Relaxed structures: Ca2Cu4Si3P

One point defect at a time was put into Ca2Cu4Si3P: Si vacancy (site 1 of 3); Cu vacancy (next to 2 P and 2 Si). The perfect cell has 30 atoms. Its lattice was held, and the atoms relaxed.

Ca2Cu4Si3P (P4mm), relaxed in r2SCAN+D3(BJ):
{"group": "P4mm", "cell": {"a": 3.972, "c": 9.818}, "sites": [["Ca", "1a", 0, 0, 0.9994], ["Ca", "1b", 0.5, 0.5, 0.5028], ["Cu", "2c", 0, 0.5, 0.2503], ["Cu", "2c", 0, 0.5, 0.7542], ["P", "1b", 0.5, 0.5, 0.8891], ["Si", "1a", 0, 0, 0.3831], ["Si", "1a", 0, 0, 0.6213], ["Si", "1b", 0.5, 0.5, 0.1221]]}

A neutral Si vacancy (site 1 of 3) in Ca2Cu4Si3P (P4mm), 30-atom cell, relaxed in r2SCAN:
{"group": "Cmm2", "cell": {"a": 5.662, "b": 16.987, "c": 9.876}, "sites": [["Ca", "2a", 0, 0, 0.0009], ["Ca", "2b", 0, 0.5, 0.5039], ["Ca", "4e", 0, 0.1644, 0.504], ["Ca", "4e", 0, 0.3322, 0.9997], ["Cu", "4c", 0.25, 0.25, 0.2494], ["Cu", "4c", 0.25, 0.25, 0.7515], ["Cu", "8f", 0.2474, 0.4151, 0.7608], ["Cu", "8f", 0.248, 0.4158, 0.249], ["P", "2b", 0, 0.5, 0.8848], ["P", "4e", 0, 0.1652, 0.8873], ["Si", "2a", 0, 0, 0.3746], ["Si", "2b", 0, 0.5, 0.1222], ["Si", "4e", 0, 0.1664, 0.1221], ["Si", "4e", 0, 0.3325, 0.3819], ["Si", "4e", 0, 0.3359, 0.6208]]}

A neutral Si vacancy (site 1 of 3) in Ca2Cu4Si3P (P4mm), 30-atom cell, relaxed in PBEsol:
{"group": "Cmm2", "cell": {"a": 5.616, "b": 16.847, "c": 9.822}, "sites": [["Ca", "2a", 0, 0, 0.0014], ["Ca", "2b", 0, 0.5, 0.5043], ["Ca", "4e", 0, 0.165, 0.5052], ["Ca", "4e", 0, 0.3328, 0.9976], ["Cu", "4c", 0.25, 0.25, 0.2495], ["Cu", "4c", 0.25, 0.25, 0.7535], ["Cu", "8f", 0.2435, 0.0815, 0.758], ["Cu", "8f", 0.2488, 0.4159, 0.2499], ["P", "2b", 0, 0.5, 0.8835], ["P", "4e", 0, 0.1653, 0.8856], ["Si", "2a", 0, 0, 0.3783], ["Si", "2b", 0, 0.5, 0.122], ["Si", "4e", 0, 0.1666, 0.1214], ["Si", "4e", 0, 0.3324, 0.3828], ["Si", "4e", 0, 0.3369, 0.6233]]}

A neutral Si vacancy (site 1 of 3) in Ca2Cu4Si3P (P4mm), 30-atom cell, relaxed in r2SCAN+D3(BJ):
{"group": "Cmm2", "cell": {"a": 5.617, "b": 16.852, "c": 9.818}, "sites": [["Ca", "2a", 0, 0, 0.0015], ["Ca", "2b", 0, 0.5, 0.5042], ["Ca", "4e", 0, 0.1644, 0.505], ["Ca", "4e", 0, 0.3326, 0.998], ["Cu", "4c", 0.25, 0.25, 0.2496], ["Cu", "4c", 0.25, 0.25, 0.7524], ["Cu", "8f", 0.2458, 0.0824, 0.7584], ["Cu", "8f", 0.2481, 0.4157, 0.2496], ["P", "2b", 0, 0.5, 0.8851], ["P", "4e", 0, 0.1653, 0.8872], ["Si", "2a", 0, 0, 0.376], ["Si", "2b", 0, 0.5, 0.1221], ["Si", "4e", 0, 0.1666, 0.1216], ["Si", "4e", 0, 0.3324, 0.3831], ["Si", "4e", 0, 0.3367, 0.6222]]}

A neutral Cu vacancy (next to 2 P and 2 Si) in Ca2Cu4Si3P (P4mm), 30-atom cell, relaxed in r2SCAN:
29
Lattice="4.0039 -4.0039 0 -8.0077 -4.0039 0 0 0 -9.8759" pbc="T T T"
Ca 0 -4.004 -9.863
Ca -7.97 -4.006 -9.804
Ca -4.042 -4.002 -9.804
P -2.004 -5.987 -8.765
P -2.002 -2.002 -8.783
P 2.004 -2.021 -8.765
Cu -0.008 -6.007 -7.451
Cu -1.997 -3.989 -7.454
Cu 1.997 -4.019 -7.454
Cu 0.008 -2.001 -7.451
Cu -4.004 -6.006 -7.444
Si -4.009 -3.999 -6.164
Si 0.005 -0.005 -6.164
Si 0 -4.004 -6.143
Ca -6.002 -6.005 -4.998
Ca -2.005 -6.007 -4.998
Ca -2.002 -2.002 -4.973
Si -4.004 -8.006 -3.804
Si -4.004 -4.005 -3.804
Si 0 -4.004 -3.786
Cu -4.004 -6.006 -2.478
Cu -6.006 -4.004 -2.464
Cu -1.995 -3.998 -2.477
Cu 1.995 -4.01 -2.477
Cu -4.019 -2.014 -2.47
Cu 0.015 -1.99 -2.47
Si -2.014 -5.986 -1.188
Si -2.002 -2.002 -1.206
Si 2.014 -2.022 -1.188

A neutral Cu vacancy (next to 2 P and 2 Si) in Ca2Cu4Si3P (P4mm), 30-atom cell, relaxed in PBEsol:
29
Lattice="3.9708 -3.9708 0 -7.9416 -3.9708 0 0 0 -9.8219" pbc="T T T"
Ca -7.912 -3.973 -9.757
Ca -4.001 -3.969 -9.757
Ca 0 -3.971 -9.808
P -5.955 -5.955 -8.694
P -1.987 -5.957 -8.694
P -1.985 -1.985 -8.723
Cu -3.971 -5.956 -7.417
Cu -0.004 -5.953 -7.424
Cu -1.992 -3.96 -7.419
Cu 1.992 -3.982 -7.419
Cu 0.004 -1.989 -7.424
Si -7.896 -3.978 -6.145
Si -4.016 -3.964 -6.145
Si 0 -3.971 -6.11
Ca -1.993 -5.945 -4.966
Ca -1.985 -1.985 -4.953
Ca 1.993 -1.997 -4.966
Si -7.936 -3.972 -3.785
Si -3.976 -3.97 -3.785
Si 0 -3.971 -3.759
Cu -3.971 -5.956 -2.463
Cu -1.986 -3.968 -2.463
Cu 1.986 -3.974 -2.463
Cu -3.988 -1.997 -2.454
Cu 0.017 -1.973 -2.454
Cu -5.956 -3.971 -2.448
Si -1.997 -5.94 -1.173
Si -1.985 -1.985 -1.199
Si 1.997 -2.002 -1.173

A neutral Cu vacancy (next to 2 P and 2 Si) in Ca2Cu4Si3P (P4mm), 30-atom cell, relaxed in r2SCAN+D3(BJ):
29
Lattice="3.9721 -3.9721 0 -7.9442 -3.9721 0 0 0 -9.8179" pbc="T T T"
Ca 0 -3.972 -9.804
Ca -7.909 -3.974 -9.748
Ca -4.007 -3.97 -9.748
P -1.988 -5.951 -8.709
P -1.986 -1.986 -8.732
P 1.988 -1.993 -8.709
Cu -3.972 -5.958 -7.405
Cu -0.008 -5.959 -7.411
Cu -1.988 -3.96 -7.41
Cu 1.988 -3.984 -7.41
Cu 0.008 -1.985 -7.411
Si -7.92 -3.978 -6.132
Si -3.997 -3.967 -6.132
Si 0 -3.972 -6.105
Ca -5.952 -5.962 -4.968
Ca -1.992 -5.955 -4.968
Ca -1.986 -1.986 -4.947
Si -7.941 -3.972 -3.785
Si -3.975 -3.972 -3.785
Si 0 -3.972 -3.764
Cu -3.972 -5.958 -2.462
Cu -1.983 -3.968 -2.463
Cu 1.983 -3.976 -2.463
Cu -3.988 -1.998 -2.455
Cu 0.016 -1.974 -2.455
Cu -5.958 -3.972 -2.449
Si -1.998 -5.94 -1.176
Si -1.986 -1.986 -1.197
Si 1.998 -2.004 -1.176
